Relaxed structures: Im-3m Fe(110) on P42/mnm ZnF2(101)

9 cells of Fe(110) on 2 of ZnF2(101), with [1-13] along [010]; the film is strained by +3.7% and −1.9% in the plane and −1.0% along its normal. The learned potential PET-MAD placed the film on the substrate, for up to three pairs of terminations. DFT then relaxed up to 6 Å on each side of the interface, with the rest of the substrate held and the rest of the film rigid, and the same atoms of each slab alone.

The interface (F56Fe54Zn28), relaxed in r2SCAN+rVV10:
138
Lattice="4.683 0 0 0 11.2676 0 0 0 43.2" pbc="T T F"
F 0.94 0.797 7.265
F 1.398 3.614 7.263
F 0.94 6.431 7.265
F 1.398 9.248 7.263
Zn 2.195 2.051 8.049
Zn 2.195 7.685 8.049
Zn 0.142 4.866 8.052
Zn 0.142 10.5 8.052
F 3.269 0.369 8.722
F 3.755 3.182 8.722
F 3.269 6.003 8.722
F 3.755 8.816 8.722
F 1.424 1.882 9.893
F 0.917 4.696 9.894
F 1.424 7.516 9.893
F 0.917 10.33 9.894
Zn 2.375 0.238 10.589
Zn 4.647 3.054 10.59
Zn 2.375 5.872 10.589
Zn 4.647 8.688 10.59
F 3.765 1.421 11.384
F 3.259 4.24 11.383
F 3.765 7.055 11.384
F 3.259 9.873 11.383
F 1.418 0.152 12.414
F 0.924 2.969 12.414
F 1.418 5.786 12.414
F 0.924 8.603 12.414
Zn 0 1.331 13.202
Zn 2.341 4.148 13.202
Zn 0 6.965 13.202
Zn 2.341 9.782 13.202
F 3.265 2.51 13.99
F 3.76 5.327 13.99
F 3.265 8.143 13.99
F 3.76 10.96 13.99
F 0.924 1.228 15.017
F 1.418 4.045 15.017
F 0.924 6.862 15.017
F 1.418 9.679 15.017
Zn 2.341 2.407 15.805
Zn 0 5.224 15.805
Zn 2.341 8.04 15.805
Zn 0 10.857 15.805
F 3.265 0.769 16.594
F 3.76 3.585 16.594
F 3.265 6.402 16.594
F 3.76 9.219 16.594
F 1.418 2.304 17.62
F 0.924 5.121 17.62
F 1.418 7.938 17.62
F 0.924 10.754 17.62
Zn 2.341 0.665 18.409
Zn 0 3.482 18.409
Zn 2.341 6.299 18.409
Zn 0 9.116 18.409
F 3.76 1.844 19.197
F 3.265 4.661 19.197
F 3.76 7.478 19.197
F 3.265 10.295 19.197
F 1.297 6.131 20.15
F 1.423 0.572 20.222
F 0.871 3.361 20.227
F 0.952 8.988 20.21
Zn 2.338 4.544 20.934
Zn 4.607 1.725 21.007
Zn 2.383 10.184 20.963
Zn 4.656 7.341 21.077
F 3.155 2.92 21.805
F 3.809 0.09 21.886
F 3.465 5.923 21.898
F 3.449 8.726 21.937
F 1.331 7.426 22.57
F 1.357 4.572 22.714
F 1.513 10.269 22.749
F 0.813 1.719 22.797
Zn 2.089 2.941 23.602
Zn 0.108 0.019 23.704
Zn 2.207 6.05 23.682
Zn 2.422 8.781 23.707
F 3.047 1.241 24.334
F 3.864 3.755 24.339
F 4.375 6.238 24.379
F 0.036 8.729 24.352
Fe 0.222 3.22 25.939
Fe 3.216 6.928 25.918
Fe 1.239 8.241 25.934
Fe 3.748 9.498 25.944
Fe 2.698 4.388 25.961
Fe 0.741 5.73 25.954
Fe 1.664 10.709 25.96
Fe 4.319 0.704 26.082
Fe 2.145 1.886 26.056
Fe 4.054 5.077 27.948
Fe 4.567 7.574 27.937
Fe 2.989 0.047 27.994
Fe 0.911 1.321 28.032
Fe 3.535 2.58 27.974
Fe 1.448 3.827 27.985
Fe 1.976 6.33 27.971
Fe 2.486 8.825 27.97
Fe 0.393 10.076 27.978
Fe 4.3 0.69 29.99
Fe 2.229 1.947 29.989
Fe 0.147 3.205 29.984
Fe 2.752 4.452 29.973
Fe 0.668 5.702 29.969
Fe 3.271 6.95 29.966
Fe 1.181 8.198 29.968
Fe 3.782 9.45 29.977
Fe 1.698 10.7 29.993
Fe 3.006 0.066 31.977
Fe 0.924 1.318 31.977
Fe 3.526 2.57 31.977
Fe 1.444 3.822 31.977
Fe 4.046 5.074 31.977
Fe 1.965 6.326 31.977
Fe 4.566 7.578 31.977
Fe 2.485 8.83 31.977
Fe 0.404 10.082 31.977
Fe 4.306 0.692 33.975
Fe 2.225 1.944 33.975
Fe 0.144 3.196 33.975
Fe 2.745 4.448 33.975
Fe 0.664 5.7 33.975
Fe 3.266 6.952 33.975
Fe 1.184 8.204 33.975
Fe 3.786 9.456 33.975
Fe 1.705 10.707 33.975
Fe 3.006 0.066 35.974
Fe 0.924 1.318 35.974
Fe 3.526 2.57 35.974
Fe 1.444 3.822 35.974
Fe 4.046 5.074 35.974
Fe 1.965 6.326 35.974
Fe 4.566 7.578 35.974
Fe 2.485 8.83 35.974
Fe 0.404 10.082 35.974

The strained slab of Im-3m Fe(110) alone (Fe54), relaxed in r2SCAN+rVV10:
54
Lattice="4.683 0 0 0 11.2676 0 0 0 23.04" pbc="T T F"
Fe 4.342 0.704 6.542
Fe 2.26 1.956 6.542
Fe 0.179 3.208 6.542
Fe 2.781 4.46 6.542
Fe 0.7 5.712 6.542
Fe 3.301 6.964 6.542
Fe 1.22 8.216 6.542
Fe 3.822 9.468 6.542
Fe 1.74 10.72 6.542
Fe 3.041 0.078 8.514
Fe 0.96 1.33 8.514
Fe 3.561 2.582 8.514
Fe 1.48 3.834 8.514
Fe 4.082 5.086 8.514
Fe 2 6.338 8.514
Fe 4.602 7.59 8.514
Fe 2.521 8.842 8.514
Fe 0.439 10.094 8.514
Fe 4.342 0.704 10.521
Fe 2.26 1.956 10.521
Fe 0.179 3.208 10.521
Fe 2.781 4.46 10.521
Fe 0.699 5.712 10.521
Fe 3.301 6.964 10.521
Fe 1.22 8.216 10.521
Fe 3.821 9.468 10.521
Fe 1.74 10.72 10.521
Fe 3.041 0.078 12.519
Fe 0.96 1.33 12.519
Fe 3.561 2.582 12.519
Fe 1.48 3.834 12.519
Fe 4.082 5.086 12.519
Fe 2 6.338 12.519
Fe 4.602 7.59 12.519
Fe 2.521 8.842 12.519
Fe 0.439 10.094 12.519
Fe 4.342 0.704 14.518
Fe 2.26 1.956 14.518
Fe 0.179 3.208 14.518
Fe 2.781 4.46 14.518
Fe 0.699 5.712 14.518
Fe 3.301 6.964 14.518
Fe 1.22 8.216 14.518
Fe 3.821 9.468 14.518
Fe 1.74 10.72 14.518
Fe 3.041 0.078 16.517
Fe 0.96 1.33 16.517
Fe 3.561 2.582 16.517
Fe 1.48 3.834 16.517
Fe 4.082 5.086 16.517
Fe 2 6.338 16.517
Fe 4.602 7.59 16.517
Fe 2.521 8.842 16.517
Fe 0.439 10.094 16.517
